Relaxed crystal structures

In4AsSe3 (Pm-3m), relaxed in r2SCAN:
{"group": "Pm-3m", "cell": {"a": 5.803}, "sites": [["As", "1a", 0, 0, 0], ["Se", "3c", 0, 0.5, 0.5], ["In", "3d", 0.5, 0, 0], ["In", "1b", 0.5, 0.5, 0.5]]}

ScInTeSe (R3m), relaxed in r2SCAN:
{"group": "R3m", "cell": {"a": 4.077, "c": 23.518}, "sites": [["Sc", "3a", 0, 0, 0], ["Se", "3a", 0, 0, 0.2734], ["In", "3a", 0, 0, 0.5077], ["Te", "3a", 0, 0, 0.7418]]}

Sc2In2Te3Se (R3m), relaxed in r2SCAN:
{"group": "R3m", "cell": {"a": 4.155, "c": 47.401}, "sites": [["Sc", "3a", 0, 0, 0], ["Se", "3a", 0, 0, 0.3626], ["In", "3a", 0, 0, 0.7439], ["Te", "3a", 0, 0, 0.1263], ["Sc", "3a", 0, 0, 0.4956], ["Te", "3a", 0, 0, 0.8645], ["In", "3a", 0, 0, 0.2479], ["Te", "3a", 0, 0, 0.6301]]}

Y2In2Te3Se (R3m), relaxed in r2SCAN:
{"group": "R3m", "cell": {"a": 4.345, "c": 47.959}, "sites": [["Y", "3a", 0, 0, 0], ["Se", "3a", 0, 0, 0.3638], ["In", "3a", 0, 0, 0.7443], ["Te", "3a", 0, 0, 0.1244], ["Y", "3a", 0, 0, 0.4956], ["Te", "3a", 0, 0, 0.866], ["In", "3a", 0, 0, 0.2484], ["Te", "3a", 0, 0, 0.6283]]}

Lu2In2Te3Se (R3m), relaxed in r2SCAN:
{"group": "R3m", "cell": {"a": 4.274, "c": 48.089}, "sites": [["Lu", "3a", 0, 0, 0], ["Se", "3a", 0, 0, 0.3632], ["In", "3a", 0, 0, 0.7444], ["Te", "3a", 0, 0, 0.1252], ["Lu", "3a", 0, 0, 0.4956], ["Te", "3a", 0, 0, 0.865], ["In", "3a", 0, 0, 0.2484], ["Te", "3a", 0, 0, 0.6292]]}

Lu2In2Te3Se (R-3m), relaxed in r2SCAN:
{"group": "R-3m", "cell": {"a": 8.547, "c": 24.253}, "sites": [["Lu", "3a", 0, 0, 0], ["Lu", "9e", 0.5, 0, 0], ["In", "3b", 0, 0, 0.5], ["In", "9d", 0.5, 0, 0.5], ["Se", "6c", 0, 0, 0.2729], ["Te", "18h", 0.5007, 0.4993, 0.2607]]}

Lu3BiIn4Te6Se2 (R-3m), relaxed in r2SCAN:
{"group": "R-3m", "cell": {"a": 8.656, "c": 23.978}, "sites": [["Bi", "3a", 0, 0, 0], ["Lu", "9e", 0.5, 0, 0], ["In", "3b", 0, 0, 0.5], ["In", "9d", 0.5, 0, 0.5], ["Se", "6c", 0, 0, 0.273], ["Te", "18h", 0.4955, 0.5045, 0.2587]]}

Lu5In5Te8Se2 (R3m), relaxed in r2SCAN:
{"group": "R3m", "cell": {"a": 4.289, "c": 120.395}, "sites": [["Lu", "3a", 0, 0, 0], ["Se", "3a", 0, 0, 0.3453], ["In", "3a", 0, 0, 0.6976], ["Te", "3a", 0, 0, 0.05], ["Lu", "3a", 0, 0, 0.398], ["Te", "3a", 0, 0, 0.7457], ["In", "3a", 0, 0, 0.0989], ["Te", "3a", 0, 0, 0.4512], ["Lu", "3a", 0, 0, 0.7994], ["Se", "3a", 0, 0, 0.1447], ["In", "3a", 0, 0, 0.4969], ["Te", "3a", 0, 0, 0.8493], ["Lu", "3a", 0, 0, 0.1973], ["Te", "3a", 0, 0, 0.5451], ["In", "3a", 0, 0, 0.8982], ["Te", "3a", 0, 0, 0.2505], ["Lu", "3a", 0, 0, 0.5986], ["Te", "3a", 0, 0, 0.9463], ["In", "3a", 0, 0, 0.2995], ["Te", "3a", 0, 0, 0.6518]]}

Lu5In5Te8Se2 (R-3m), relaxed in r2SCAN:
{"group": "R-3m", "cell": {"a": 4.29, "c": 120.377}, "sites": [["In", "3a", 0, 0, 0], ["Se", "6c", 0, 0, 0.3519], ["Lu", "6c", 0, 0, 0.6973], ["Te", "6c", 0, 0, 0.0454], ["In", "6c", 0, 0, 0.3981], ["Te", "6c", 0, 0, 0.7509], ["Lu", "6c", 0, 0, 0.0988], ["Te", "6c", 0, 0, 0.4467], ["In", "6c", 0, 0, 0.7994], ["Te", "6c", 0, 0, 0.1521], ["Lu", "3b", 0, 0, 0.5]]}
